Relaxed surfaces of Cu2CdSnTe3S (Cm)

Miller indices refer to the conventional cell with roughly a = 8.7 Å, b = 8.7 Å, c = 7.4 Å, beta = 125.1°. A slab's termination, or an adsorbate's site, needn't be the most stable one. Unless it was free, the lattice is the bulk crystal's, which may come from another functional.

A (40-3) slab (6 Cd, 12 Cu, 6 S, 6 Sn and 18 Te atoms), relaxed in r2SCAN+rVV10 with the first 18 atoms held:
48
Lattice="8.5694 0 0 -4.2847 12.7158 0 0 0 26.0509" pbc="T T F"
S 4.285 7.427 10.844
Sn 0 12.233 11.198
Cd 4.285 12.385 11.429
Te -2.143 10.637 11.936
Te 2.143 10.637 11.936
Cu 1.92 2.954 12.428
Cu 6.649 2.954 12.428
Te 4.285 1.865 12.703
S 0 1.808 12.849
Sn 4.285 6.614 13.202
Cd 0 6.766 13.434
Te 2.142 5.019 13.94
Te 6.427 5.019 13.94
Cu -1.92 10.051 14.432
Cu 1.92 10.051 14.432
Te 4.285 8.962 14.707
S 0 8.905 14.853
Sn 0 0.995 15.206
Sn 4.285 10.608 6.891
Te -2.264 8.868 7.84
Te 2.264 8.868 7.84
Cd 0 10.396 8.084
Te 0 0.214 8.633
Sn 0 5.262 8.665
S 4.285 0.177 8.782
Cu 2.305 1.214 8.939
Cu 6.265 1.214 8.939
Te 1.999 3.545 9.89
Te 6.571 3.545 9.89
Cd 4.285 5.051 9.973
Cu -2.309 8.535 10.391
Cu 2.309 8.535 10.391
Te 0 7.342 10.699
Cd 4.285 1.475 15.553
Te -2.027 12.193 15.821
Te 2.027 12.193 15.821
Cu 2.316 4.427 16.449
Cu 6.254 4.427 16.449
Te 0 3.267 16.78
S 4.285 3.488 16.901
Sn 0 8.067 17.236
Cd 4.285 8.213 17.506
Te -2.119 6.497 18
Te 2.119 6.497 18
Cu -2.308 10.983 17.994
Cu 2.308 10.983 17.994
S 4.285 10.453 18.646
Te 0 10.364 18.794

A (010) slab (5 Cd, 10 Cu, 5 S, 5 Sn and 15 Te atoms), relaxed in r2SCAN+rVV10 with the first 12 atoms held:
40
Lattice="7.3003 0 0 -2.3749 6.9816 0 0 0 35.8038" pbc="T T F"
Cu 2.454 3.488 15.538
Te 2.38 0.929 15.759
Te 4.842 4.42 15.76
Cu 4.917 6.978 15.982
Sn 3.893 0.034 17.902
S 6.296 0.702 17.902
Cd -1.049 3.269 17.902
Te 1.61 4.229 17.902
Cu 4.917 6.978 19.822
Te 2.38 0.929 20.044
Te 4.842 4.42 20.044
Cu 2.454 3.488 20.266
Te 2.526 0.811 6.94
Cu 0.509 0.586 8.251
Te 1.803 4.179 9.136
Sn 1.346 6.93 9.198
S 6.115 0.755 9.544
Cd -0.673 3.214 9.772
Cu 0.024 0.007 11.319
Te 2.412 0.906 11.458
Te 4.811 4.431 11.465
Cu 2.361 3.502 11.573
Sn -0.946 3.533 13.617
S 1.473 4.164 13.582
Cd 1.408 6.736 13.612
Te 6.432 0.746 13.658
Te 6.432 0.746 22.146
Sn -0.946 3.533 22.187
S 1.473 4.164 22.222
Cd 1.408 6.736 22.192
Cu 2.361 3.502 24.231
Te 2.412 0.906 24.346
Te 4.811 4.431 24.339
Cu 0.024 0.007 24.485
Cd -0.673 3.214 26.032
S 6.115 0.755 26.26
Sn 1.346 6.93 26.605
Te 1.803 4.179 26.668
Cu 0.509 0.586 27.552
Te 2.526 0.811 28.863
